Relaxed structures: Pm-3m LaPd3(100) on I4/mcm Fe2B(101)

4 cells of LaPd3(100) on 4 of Fe2B(101), with [010] along [1-1-1]; the film is strained by −0.3% and −3.8% in the plane and +2.1% along its normal. The learned potential PET-MAD placed the film on the substrate, for up to three pairs of terminations. DFT then relaxed up to 6 Å on each side of the interface, with the rest of the substrate held and the rest of the film rigid, and the same atoms of each slab alone.

The interface (28 B, 56 Fe, 12 La and 36 Pd atoms), relaxed in r2SCAN+rVV10:
132
Lattice="4.168 0 0 0.1164 16.1121 0 0 0 36" pbc="T T F"
Fe 1.745 3.475 6.556
Fe 2.816 7.503 6.556
Fe 3.887 11.531 6.556
Fe 0.79 15.559 6.556
B 1.723 1.325 6.826
B 2.794 5.353 6.826
B 3.865 9.381 6.826
B 0.768 13.409 6.826
Fe 3.807 1.857 7.095
Fe 0.71 5.885 7.095
Fe 1.781 9.913 7.095
Fe 2.852 13.941 7.095
Fe 3.807 3.998 8.181
Fe 0.71 8.025 8.181
Fe 1.781 12.053 8.181
Fe 2.852 16.081 8.181
B 0.652 0.501 8.45
B 1.723 4.529 8.45
B 2.794 8.557 8.45
B 3.865 12.585 8.45
Fe 1.701 2.379 8.72
Fe 2.772 6.407 8.72
Fe 3.844 10.435 8.72
Fe 0.747 14.463 8.72
Fe 3.771 1.828 9.805
Fe 0.673 5.856 9.805
Fe 1.745 9.884 9.805
Fe 2.816 13.912 9.805
B 0.652 3.706 10.075
B 1.723 7.734 10.075
B 2.794 11.762 10.075
B 3.865 15.79 10.075
Fe 1.665 0.209 10.344
Fe 2.736 4.238 10.344
Fe 3.807 8.266 10.344
Fe 0.71 12.294 10.344
Fe 1.665 2.35 11.43
Fe 2.736 6.378 11.43
Fe 3.807 10.406 11.43
Fe 0.71 14.434 11.43
B 3.749 2.882 11.699
B 0.652 6.91 11.699
B 1.723 10.938 11.699
B 2.794 14.966 11.699
Fe 3.736 0.724 11.961
Fe 0.64 4.752 11.96
Fe 1.71 8.784 11.963
Fe 2.781 12.809 11.965
Fe 1.636 0.2 13.062
Fe 2.706 4.229 13.059
Fe 3.779 8.26 13.053
Fe 0.682 12.287 13.066
B 2.712 2.085 13.278
B 3.788 6.114 13.269
B 0.685 10.146 13.283
B 1.76 14.169 13.285
Fe 0.617 2.591 13.598
Fe 1.691 6.621 13.595
Fe 2.758 10.653 13.603
Fe 3.832 14.669 13.603
Fe 3.654 0.706 14.658
Fe 0.559 4.74 14.659
Fe 1.629 8.772 14.662
Fe 2.705 12.797 14.68
B 1.551 1.202 14.997
B 2.626 5.23 14.993
B 3.697 9.268 14.979
B 0.606 13.287 15.009
Fe 2.649 3.072 15.2
Fe 3.723 7.104 15.18
Fe 0.637 11.137 15.211
Fe 1.703 15.161 15.208
Fe 0.531 2.591 16.299
Fe 1.619 6.621 16.3
Fe 2.717 10.651 16.34
Fe 3.772 14.675 16.324
B 0.59 0.437 16.489
B 1.664 4.467 16.491
B 2.733 8.504 16.474
B 3.814 12.52 16.512
Fe 2.685 0.913 16.829
Fe 3.754 4.895 16.825
Fe 0.642 9.017 16.813
Fe 1.735 13.036 16.861
Pd 3.637 7.104 17.95
Pd 2.48 3.079 18.076
Pd 0.539 11.181 18.087
Pd 1.584 15.22 18.093
Pd 0.421 1.495 18.585
Pd 1.529 5.504 18.589
Pd 2.504 9.442 18.592
Pd 3.65 13.612 18.648
La 3.767 4.024 20.49
La 3.785 7.968 20.642
La 3.598 16.049 20.557
La 3.545 11.919 20.711
Pd 1.525 14.025 20.728
Pd 1.585 2.018 20.963
Pd 1.546 9.993 21.034
Pd 1.657 5.995 21.156
Pd 3.669 14.062 22.816
Pd 1.613 16.031 22.843
Pd 3.651 1.962 22.858
Pd 1.593 3.941 22.924
Pd 3.706 5.975 22.945
Pd 3.657 10.018 22.93
Pd 1.561 12.087 22.903
Pd 1.604 8.026 22.958
Pd 1.541 1.966 25.023
La 3.639 3.979 25.013
Pd 1.57 5.994 25.023
La 3.668 8.007 25.013
Pd 1.599 10.022 25.023
La 3.697 12.035 25.013
Pd 1.628 14.05 25.023
La 3.726 16.063 25.013
Pd 3.629 1.965 27.193
Pd 1.559 3.979 27.169
Pd 3.658 5.993 27.193
Pd 1.588 8.007 27.169
Pd 3.687 10.021 27.193
Pd 1.617 12.035 27.169
Pd 3.716 14.05 27.193
Pd 1.647 16.063 27.169
Pd 1.543 1.963 29.056
Pd 1.572 5.992 29.056
Pd 1.601 10.02 29.056
Pd 1.63 14.047 29.056
La 3.643 3.981 29.454
La 3.672 8.009 29.454
La 3.701 12.037 29.454
La 3.73 16.066 29.454

The strained slab of Pm-3m LaPd3(100) alone (12 La and 36 Pd atoms), relaxed in r2SCAN+rVV10:
48
Lattice="4.168 0 0 0.1164 16.1121 0 0 0 24" pbc="T T F"
Pd 3.622 1.972 6.617
Pd 1.553 3.986 6.64
Pd 3.651 6 6.617
Pd 1.582 8.014 6.64
Pd 3.681 10.028 6.617
Pd 1.611 12.042 6.64
Pd 3.71 14.056 6.617
Pd 1.64 16.07 6.64
La 3.638 3.986 8.618
La 3.667 8.015 8.618
La 3.696 12.043 8.618
La 3.725 16.071 8.618
Pd 1.539 1.973 8.728
Pd 1.568 6.001 8.728
Pd 1.597 10.029 8.728
Pd 1.627 14.057 8.728
Pd 3.624 1.973 10.821
Pd 1.555 3.987 10.814
Pd 3.653 6.001 10.821
Pd 1.584 8.015 10.814
Pd 3.682 10.029 10.821
Pd 1.613 12.043 10.814
Pd 3.711 14.057 10.821
Pd 1.642 16.071 10.814
Pd 1.54 1.974 12.928
La 3.639 3.987 12.918
Pd 1.569 6.002 12.928
La 3.668 8.015 12.918
Pd 1.599 10.03 12.928
La 3.697 12.043 12.918
Pd 1.628 14.058 12.928
La 3.726 16.071 12.918
Pd 3.629 1.973 15.098
Pd 1.559 3.987 15.074
Pd 3.658 6.001 15.098
Pd 1.588 8.015 15.074
Pd 3.687 10.029 15.098
Pd 1.617 12.043 15.074
Pd 3.716 14.057 15.098
Pd 1.646 16.071 15.074
Pd 1.543 1.971 16.961
Pd 1.572 6 16.961
Pd 1.601 10.027 16.961
Pd 1.63 14.056 16.961
La 3.642 3.989 17.359
La 3.671 8.017 17.359
La 3.7 12.045 17.359
La 3.73 16.073 17.359

The interface (28 B, 56 Fe, 12 La and 36 Pd atoms), relaxed in r2SCAN+rVV10:
132
Lattice="4.168 0 0 0.1164 16.1121 0 0 0 38.4" pbc="T T F"
Fe 1.745 3.475 7.678
Fe 2.816 7.503 7.678
Fe 3.887 11.531 7.678
Fe 0.79 15.559 7.678
B 1.723 1.325 7.948
B 2.794 5.353 7.948
B 3.865 9.381 7.948
B 0.768 13.409 7.948
Fe 3.807 1.857 8.217
Fe 0.71 5.885 8.217
Fe 1.781 9.913 8.217
Fe 2.852 13.941 8.217
Fe 3.807 3.998 9.303
Fe 0.71 8.025 9.303
Fe 1.781 12.053 9.303
Fe 2.852 16.081 9.303
B 0.652 0.501 9.572
B 1.723 4.529 9.572
B 2.794 8.557 9.572
B 3.865 12.585 9.572
Fe 1.701 2.379 9.842
Fe 2.772 6.407 9.842
Fe 3.844 10.435 9.842
Fe 0.747 14.463 9.842
Fe 3.771 1.828 10.927
Fe 0.673 5.856 10.927
Fe 1.745 9.884 10.927
Fe 2.816 13.912 10.927
B 0.652 3.706 11.197
B 1.723 7.734 11.197
B 2.794 11.762 11.197
B 3.865 15.79 11.197
Fe 1.665 0.209 11.466
Fe 2.736 4.238 11.466
Fe 3.807 8.266 11.466
Fe 0.71 12.294 11.466
Fe 1.665 2.35 12.552
Fe 2.736 6.378 12.552
Fe 3.807 10.406 12.552
Fe 0.71 14.434 12.552
B 3.749 2.882 12.821
B 0.652 6.91 12.821
B 1.723 10.938 12.821
B 2.794 14.966 12.821
Fe 3.739 0.732 13.092
Fe 0.638 4.752 13.086
Fe 1.708 8.778 13.073
Fe 2.778 12.814 13.076
Fe 1.644 0.197 14.191
Fe 2.708 4.219 14.194
Fe 3.775 8.255 14.174
Fe 0.674 12.287 14.17
B 3.773 6.111 14.421
B 0.681 10.149 14.392
B 1.75 14.172 14.415
B 2.697 2.072 14.462
Fe 0.608 2.592 14.74
Fe 1.676 6.612 14.73
Fe 2.75 10.648 14.709
Fe 3.826 14.683 14.714
Fe 1.622 8.767 15.722
Fe 2.693 12.796 15.743
Fe 3.706 0.705 15.804
Fe 0.565 4.737 15.778
B 1.61 1.24 16.09
B 2.62 5.265 16.11
B 3.709 9.276 16.088
B 0.62 13.297 16.067
Fe 0.623 11.141 16.335
Fe 2.683 3.114 16.42
Fe 3.728 7.124 16.365
Fe 1.746 15.176 16.38
Fe 2.692 10.625 17.392
Fe 3.836 14.634 17.397
Fe 0.618 2.563 17.492
Fe 1.622 6.625 17.48
B 2.728 8.554 17.495
B 3.763 12.545 17.512
B 0.614 0.418 17.709
B 1.621 4.523 17.658
Fe 2.716 0.963 17.907
Fe 3.733 5.057 17.893
Fe 0.71 9.066 17.935
Fe 1.68 12.985 17.944
Pd 0.908 1.099 19.915
Pd 1.14 5.216 19.971
La 3.049 3.153 20.08
La 3.228 7.31 20.055
La 3.333 11.223 20.126
La 3.119 15.132 20.151
Pd 1.162 9.259 20.492
Pd 1.139 13.208 20.471
Pd 3.091 1.175 22.17
Pd 1.038 3.166 22.171
Pd 3.19 5.174 22.156
Pd 1.123 7.113 22.252
Pd 1.104 15.352 22.267
Pd 3.231 9.198 22.366
Pd 1.155 11.239 22.399
Pd 3.212 13.261 22.369
Pd 1.038 1.203 24.377
La 3.14 3.185 24.388
Pd 1.083 5.162 24.369
La 3.188 7.17 24.422
Pd 1.122 9.185 24.425
Pd 1.132 13.29 24.43
La 3.22 15.305 24.437
La 3.215 11.235 24.479
Pd 3.134 1.168 26.527
Pd 1.063 3.182 26.528
Pd 3.163 5.196 26.527
Pd 1.092 7.21 26.528
Pd 3.192 9.224 26.527
Pd 1.121 11.238 26.528
Pd 3.221 13.252 26.527
Pd 1.15 15.266 26.528
Pd 1.047 1.168 28.627
Pd 1.076 5.196 28.627
Pd 1.105 9.224 28.627
Pd 1.135 13.252 28.627
La 3.147 3.181 28.724
La 3.176 7.209 28.724
La 3.205 11.237 28.724
La 3.234 15.265 28.724
Pd 3.129 1.166 30.709
Pd 1.06 3.18 30.698
Pd 3.158 5.194 30.709
Pd 1.089 7.208 30.698
Pd 3.187 9.222 30.709
Pd 1.118 11.236 30.698
Pd 3.216 13.25 30.709
Pd 1.147 15.264 30.698

The strained slab of Pm-3m LaPd3(100) alone (12 La and 36 Pd atoms), relaxed in r2SCAN+rVV10:
48
Lattice="4.168 0 0 0.1164 16.1121 0 0 0 24" pbc="T T F"
La 3.129 3.223 6.65
La 3.158 7.251 6.65
La 3.188 11.279 6.649
La 3.215 15.306 6.649
Pd 1.03 1.207 7.079
Pd 1.06 5.235 7.079
Pd 1.089 9.263 7.079
Pd 1.118 13.291 7.079
Pd 3.114 1.207 8.921
Pd 1.045 3.221 8.944
Pd 3.143 5.236 8.921
Pd 1.074 7.249 8.944
Pd 3.173 9.264 8.921
Pd 1.103 11.277 8.944
Pd 3.202 13.292 8.921
Pd 1.132 15.305 8.944
Pd 1.031 1.208 11.061
La 3.129 3.222 11.072
Pd 1.06 5.236 11.061
La 3.158 7.25 11.072
Pd 1.089 9.264 11.061
La 3.187 11.278 11.072
Pd 1.118 13.292 11.061
La 3.216 15.306 11.072
Pd 3.116 1.208 13.178
Pd 1.045 3.223 13.178
Pd 3.145 5.236 13.178
Pd 1.074 7.251 13.178
Pd 3.174 9.264 13.178
Pd 1.103 11.279 13.178
Pd 3.203 13.293 13.178
Pd 1.132 15.307 13.178
Pd 1.029 1.208 15.278
Pd 1.058 5.236 15.278
Pd 1.087 9.264 15.278
Pd 1.116 13.292 15.278
La 3.129 3.221 15.375
La 3.158 7.25 15.375
La 3.187 11.277 15.375
La 3.216 15.306 15.375
Pd 1.042 3.22 17.349
Pd 1.071 7.248 17.349
Pd 1.1 11.277 17.349
Pd 1.129 15.305 17.349
Pd 3.111 1.206 17.359
Pd 3.14 5.234 17.359
Pd 3.169 9.262 17.359
Pd 3.198 13.29 17.359
